Relaxed crystal structures

La4Ni3Pt (Pmm2), relaxed in r2SCAN:
{"group": "Pmm2", "cell": {"a": 3.908, "b": 4.429, "c": 10.83}, "sites": [["La", "1a", 0, 0, 0.138], ["La", "1b", 0, 0.5, 0.8755], ["La", "1c", 0.5, 0, 0.6519], ["La", "1d", 0.5, 0.5, 0.3742], ["Pt", "1a", 0, 0, 0.4291], ["Ni", "1b", 0, 0.5, 0.5975], ["Ni", "1c", 0.5, 0, 0.9371], ["Ni", "1d", 0.5, 0.5, 0.08]]}

La4Ni3Ir (Pmm2), relaxed in r2SCAN:
{"group": "Pmm2", "cell": {"a": 3.908, "b": 4.303, "c": 10.985}, "sites": [["La", "1a", 0, 0, 0.14], ["La", "1b", 0, 0.5, 0.8705], ["La", "1c", 0.5, 0, 0.6372], ["La", "1d", 0.5, 0.5, 0.3674], ["Ir", "1a", 0, 0, 0.4215], ["Ni", "1b", 0, 0.5, 0.588], ["Ni", "1c", 0.5, 0, 0.9342], ["Ni", "1d", 0.5, 0.5, 0.0715]]}

Ac4Ni3Ir (Pmm2), relaxed in r2SCAN:
{"group": "Pmm2", "cell": {"a": 4.082, "b": 4.396, "c": 11.436}, "sites": [["Ac", "1a", 0, 0, 0.14], ["Ac", "1b", 0, 0.5, 0.8703], ["Ac", "1c", 0.5, 0, 0.6355], ["Ac", "1d", 0.5, 0.5, 0.3677], ["Ir", "1a", 0, 0, 0.4234], ["Ni", "1b", 0, 0.5, 0.5832], ["Ni", "1c", 0.5, 0, 0.9377], ["Ni", "1d", 0.5, 0.5, 0.0684]]}

La4Ni3Ir (R-3m), relaxed in r2SCAN:
{"group": "R-3m", "cell": {"a": 8.241, "c": 22.098}, "sites": [["La", "6c", 0, 0, 0.0855], ["La", "18h", 0.4994, 0.5006, 0.0861], ["Ir", "6c", 0, 0, 0.3319], ["Ni", "18h", 0.1632, 0.8368, -0.0005]]}

La4Ni3Os (Pmm2), relaxed in r2SCAN:
{"group": "Pmm2", "cell": {"a": 3.98, "b": 4.185, "c": 11.1}, "sites": [["La", "1a", 0, 0, 0.142], ["La", "1b", 0, 0.5, 0.8678], ["La", "1c", 0.5, 0, 0.6338], ["La", "1d", 0.5, 0.5, 0.3596], ["Os", "1a", 0, 0, 0.4294], ["Ni", "1b", 0, 0.5, 0.5715], ["Ni", "1c", 0.5, 0, 0.9322], ["Ni", "1d", 0.5, 0.5, 0.0649]]}

Y4Ni3Si (Pmm2), relaxed in r2SCAN:
{"group": "Pmm2", "cell": {"a": 3.966, "b": 4.027, "c": 10.397}, "sites": [["Y", "1a", 0, 0, 0.14], ["Y", "1b", 0, 0.5, 0.8615], ["Y", "1c", 0.5, 0, 0.6454], ["Y", "1d", 0.5, 0.5, 0.361], ["Si", "1a", 0, 0, 0.4362], ["Ni", "1b", 0, 0.5, 0.5683], ["Ni", "1c", 0.5, 0, 0.9379], ["Ni", "1d", 0.5, 0.5, 0.0682]]}

La4Ni3Ir (P-3m1), relaxed in r2SCAN:
{"group": "P-3m1", "cell": {"a": 4.138, "c": 28.75}, "sites": [["Ni", "2d", "1/3", "2/3", 0], ["La", "2c", 0, 0, 0.0684], ["Ni", "2d", "1/3", "2/3", 0.1402], ["Ni", "2d", "1/3", "2/3", 0.8598], ["La", "2c", 0, 0, 0.1998], ["La", "2d", "1/3", "2/3", 0.325], ["Ir", "2c", 0, 0, 0.3791], ["La", "2d", "1/3", "2/3", 0.5672]]}

La4Ni3Ir (Pm), relaxed in r2SCAN:
{"group": "Pm", "cell": {"a": 7.515, "b": 4.261, "c": 5.792, "beta": 89.22}, "sites": [["La", "1a", 0.18, 0, 0.133], ["La", "1a", 0.6895, 0, 0.3605], ["La", "1b", 0.8252, 0.5, 0.8538], ["La", "1b", 0.3183, 0.5, 0.628], ["Ir", "1a", 0.0513, 0, 0.6429], ["Ni", "1a", 0.538, 0, 0.8952], ["Ni", "1b", 0.9541, 0.5, 0.3491], ["Ni", "1b", 0.4672, 0.5, 0.105]]}

La4Ni3Ir (Imm2), relaxed in r2SCAN:
{"group": "Imm2", "cell": {"a": 3.911, "b": 8.52, "c": 11.154}, "sites": [["La", "2a", 0, 0, 0.14], ["La", "2b", 0, 0.5, 0.1282], ["La", "4d", 0, 0.2494, 0.8652], ["Ir", "2a", 0, 0, 0.4147], ["Ni", "2b", 0, 0.5, 0.4371], ["Ni", "4d", 0, 0.2535, 0.5756]]}
